Relaxed structures: F-43m LuNiSb(100) on Fd-3m Si(100)

4 cells of LuNiSb(100) on 5 of Si(100), with [011] along [01-3]; the film is strained by −2.0% and −2.0% in the plane and +1.4% along its normal. The learned potential PET-MAD placed the film on the substrate, for up to three pairs of terminations. DFT then relaxed up to 6 Å on each side of the interface, with the rest of the substrate held and the rest of the film rigid, and the same atoms of each slab alone.

The interface (10 H, 32 Lu, 32 Ni, 32 Sb and 85 Si atoms), relaxed in r2SCAN+rVV10:
191
Lattice="3.8403 7.6806 0 -7.6806 3.8403 0 0 0 64" pbc="T T F"
H -1.918 1.659 7.608
H -5.758 5.5 7.608
H -1.918 5.5 7.608
H 1.923 5.5 7.608
H -1.918 9.34 7.608
H -5.766 3.691 8.758
H -1.926 3.691 8.758
H -5.766 7.531 8.758
H -1.926 7.531 8.758
H 1.915 7.531 8.758
Si -1.92 2.223 8.982
Si -5.761 6.063 8.982
Si -1.92 6.063 8.982
Si 1.92 6.063 8.982
Si -1.92 9.904 8.982
Si -0.001 1.895 10.273
Si -3.842 5.736 10.273
Si -0.001 5.736 10.273
Si -3.842 9.576 10.273
Si -0.001 9.576 10.273
Si -3.84 3.818 11.629
Si 0 3.818 11.629
Si -3.84 7.658 11.629
Si 0 7.658 11.629
Si -3.84 11.498 11.629
Si -5.761 3.842 12.985
Si -1.921 3.842 12.985
Si 1.92 3.842 12.985
Si -1.921 7.683 12.985
Si 1.92 7.683 12.985
Si -1.92 1.92 14.34
Si -5.76 5.76 14.34
Si -1.92 5.76 14.34
Si 1.92 5.76 14.34
Si -1.92 9.601 14.34
Si -3.84 1.92 15.698
Si 0 1.92 15.698
Si -3.84 5.76 15.698
Si 0 5.76 15.698
Si -3.84 9.601 15.698
Si 0 0 17.055
Si -3.84 3.84 17.055
Si 0 3.84 17.055
Si -3.84 7.681 17.055
Si 0 7.681 17.055
Si -5.76 3.84 18.413
Si -1.92 3.84 18.413
Si 1.92 3.84 18.413
Si -1.92 7.681 18.413
Si 1.92 7.681 18.413
Si -1.92 1.92 19.771
Si -5.76 5.76 19.771
Si -1.92 5.76 19.771
Si 1.92 5.76 19.771
Si -1.92 9.601 19.771
Si -3.84 1.92 21.129
Si 0 1.92 21.129
Si -3.84 5.76 21.129
Si 0 5.76 21.129
Si -3.84 9.601 21.129
Si 0 0 22.486
Si -3.84 3.84 22.486
Si 0 3.84 22.486
Si -3.84 7.681 22.486
Si 0 7.681 22.486
Si -5.76 3.84 23.844
Si -1.92 3.84 23.844
Si 1.92 3.84 23.844
Si -1.92 7.681 23.844
Si 1.92 7.681 23.844
Si -1.92 1.92 25.202
Si -5.76 5.76 25.202
Si -1.92 5.76 25.202
Si 1.92 5.76 25.202
Si -1.92 9.601 25.202
Si -3.836 9.545 26.533
Si 0.004 1.961 26.552
Si -3.835 5.688 26.588
Si -0.004 5.836 26.554
Si -0.006 9.567 26.57
Si -3.842 11.497 27.807
Si 0.017 3.936 27.878
Si -3.813 7.624 27.909
Si -3.804 3.746 27.984
Si -0.003 7.705 28.013
Si -5.821 3.763 29.221
Si 1.939 3.926 29.223
Si -1.827 3.757 29.316
Si 2.005 7.701 29.261
Si -1.958 7.697 29.385
Si -6.168 5.775 30.372
Si -0.952 1.883 30.453
Si -2.486 5.663 30.505
Si 2.553 5.781 30.576
Si -2.667 9.625 30.575
Ni 1.901 7.798 31.572
Ni -4.31 5.984 31.704
Lu -5.175 3.855 32.865
Lu -3.044 8.151 32.989
Lu 0.707 5.853 33.058
Sb -0.061 8.787 33.111
Lu -1.109 2.325 33.19
Sb -2.259 5.16 33.217
Sb -5.916 6.951 33.355
Sb 3.514 7.07 33.389
Ni -3.151 3.16 34.669
Ni -1.183 6.989 34.697
Ni -6.926 5.073 34.802
Ni -5 8.922 34.791
Sb -1.177 2.206 36.308
Sb -5.021 4.099 36.26
Lu -2.153 5.074 36.312
Sb 0.729 6.023 36.279
Sb -3.082 7.959 36.276
Lu -0.214 8.912 36.267
Lu -5.961 6.994 36.372
Lu -4.06 10.832 36.38
Ni -0.216 4.113 37.868
Ni -4.056 6.033 37.868
Ni 1.704 7.954 37.868
Ni -2.136 9.874 37.868
Lu -1.176 2.192 39.44
Lu -5.016 4.112 39.44
Sb -2.137 5.072 39.44
Lu 0.744 6.032 39.44
Sb -5.978 6.993 39.44
Lu -3.096 7.952 39.44
Sb -0.217 8.913 39.44
Sb -4.058 10.833 39.44
Ni -3.096 3.153 41.01
Ni -6.936 5.073 41.01
Ni -1.176 6.993 41.01
Ni -5.016 8.914 41.01
Sb -1.177 2.192 42.581
Sb -5.018 4.112 42.581
Lu -2.136 5.072 42.581
Sb 0.743 6.032 42.581
Lu -5.976 6.992 42.581
Sb -3.097 7.953 42.581
Lu -0.216 8.912 42.581
Lu -4.056 10.833 42.581
Ni -0.216 4.113 44.151
Ni -4.056 6.033 44.151
Ni 1.704 7.954 44.151
Ni -2.136 9.874 44.151
Lu -1.176 2.192 45.722
Lu -5.016 4.112 45.722
Sb -2.137 5.072 45.722
Lu 0.744 6.032 45.722
Sb -5.978 6.993 45.722
Lu -3.096 7.952 45.722
Sb -0.217 8.913 45.722
Sb -4.058 10.833 45.722
Ni -3.096 3.153 47.292
Ni -6.936 5.073 47.292
Ni -1.176 6.993 47.292
Ni -5.016 8.914 47.292
Sb -1.177 2.192 48.863
Sb -5.018 4.112 48.863
Lu -2.136 5.072 48.864
Sb 0.743 6.032 48.863
Lu -5.976 6.992 48.864
Sb -3.097 7.953 48.863
Lu -0.216 8.912 48.864
Lu -4.056 10.833 48.864
Ni -0.216 4.113 50.433
Ni -4.056 6.033 50.433
Ni 1.704 7.954 50.433
Ni -2.136 9.874 50.433
Lu -1.179 2.195 51.994
Lu -5.021 4.108 51.995
Sb -2.144 5.073 51.99
Lu 0.739 6.028 51.995
Sb -5.977 6.989 51.991
Lu -3.099 7.955 51.994
Sb -0.217 8.909 51.991
Sb -4.065 10.834 51.99
Ni -3.102 3.152 53.542
Ni -6.943 5.072 53.541
Ni -1.182 6.993 53.541
Ni -5.022 8.912 53.542
Lu -2.196 5.097 55.112
Lu -5.932 6.964 55.116
Lu -0.172 8.885 55.116
Lu -4.116 10.857 55.112
Sb -1.188 2.181 55.167
Sb -5.02 4.119 55.167
Sb 0.74 6.04 55.167
Sb -3.109 7.942 55.167
Ni -0.222 4.111 56.409
Ni -2.142 9.871 56.409

The strained slab of F-43m LuNiSb(100) alone (32 Lu, 32 Ni and 32 Sb atoms), relaxed in r2SCAN+rVV10:
96
Lattice="3.8403 7.6806 0 -7.6806 3.8403 0 0 0 38.4" pbc="T T F"
Ni -4.04 5.992 7.005
Ni 1.72 7.912 7.005
Sb -2.099 5.022 8.176
Sb -5.981 6.963 8.176
Sb -0.22 8.883 8.176
Sb -4.019 10.783 8.176
Lu -1.135 2.203 8.268
Lu -5.025 4.023 8.268
Lu 0.736 5.943 8.268
Lu -3.055 7.963 8.268
Ni -3.08 3.113 9.826
Ni -6.921 5.033 9.826
Ni -1.161 6.953 9.826
Ni -5 8.873 9.826
Sb -1.157 2.16 11.364
Sb -5.005 4.064 11.364
Lu -2.13 5.037 11.351
Sb 0.755 5.985 11.364
Lu -5.952 6.948 11.351
Sb -3.077 7.92 11.364
Lu -0.192 8.868 11.351
Lu -4.051 10.798 11.351
Ni -0.202 4.072 12.918
Ni -4.042 5.992 12.918
Ni 1.718 7.912 12.918
Ni -2.122 9.832 12.918
Lu -1.162 2.151 14.489
Lu -5.002 4.071 14.489
Sb -2.123 5.031 14.489
Lu 0.758 5.991 14.489
Sb -5.964 6.951 14.489
Lu -3.082 7.911 14.489
Sb -0.203 8.872 14.489
Sb -4.044 10.792 14.489
Ni -3.082 3.112 16.059
Ni -6.923 5.032 16.059
Ni -1.162 6.952 16.059
Ni -5.002 8.872 16.059
Sb -1.163 2.151 17.63
Sb -5.004 4.071 17.63
Lu -2.122 5.031 17.631
Sb 0.757 5.991 17.63
Lu -5.963 6.951 17.631
Sb -3.083 7.912 17.63
Lu -0.202 8.871 17.631
Lu -4.042 10.791 17.631
Ni -0.202 4.072 19.2
Ni -4.042 5.992 19.2
Ni 1.718 7.912 19.2
Ni -2.122 9.832 19.2
Lu -1.162 2.151 20.772
Lu -5.002 4.071 20.772
Sb -2.123 5.031 20.771
Lu 0.758 5.991 20.772
Sb -5.964 6.951 20.771
Lu -3.082 7.911 20.772
Sb -0.203 8.872 20.771
Sb -4.044 10.792 20.771
Ni -3.082 3.112 22.341
Ni -6.923 5.032 22.341
Ni -1.162 6.952 22.341
Ni -5.002 8.872 22.341
Sb -1.163 2.151 23.912
Sb -5.004 4.071 23.912
Lu -2.122 5.031 23.913
Sb 0.757 5.991 23.912
Lu -5.963 6.951 23.913
Sb -3.083 7.912 23.912
Lu -0.202 8.871 23.913
Lu -4.042 10.791 23.913
Ni -0.202 4.072 25.483
Ni -4.042 5.992 25.483
Ni 1.718 7.912 25.483
Ni -2.122 9.832 25.483
Lu -1.165 2.154 27.044
Lu -5.008 4.067 27.045
Sb -2.131 5.032 27.04
Lu 0.753 5.987 27.045
Sb -5.963 6.947 27.041
Lu -3.085 7.914 27.044
Sb -0.203 8.867 27.041
Sb -4.051 10.793 27.04
Ni -3.088 3.111 28.591
Ni -6.929 5.031 28.59
Ni -1.168 6.951 28.59
Ni -5.008 8.871 28.591
Sb -1.175 2.14 30.217
Sb -5.006 4.078 30.216
Lu -2.182 5.056 30.162
Sb 0.754 5.998 30.216
Lu -5.918 6.923 30.165
Sb -3.095 7.901 30.217
Lu -0.158 8.843 30.165
Lu -4.103 10.816 30.162
Ni -0.208 4.07 31.459
Ni -2.128 9.83 31.459
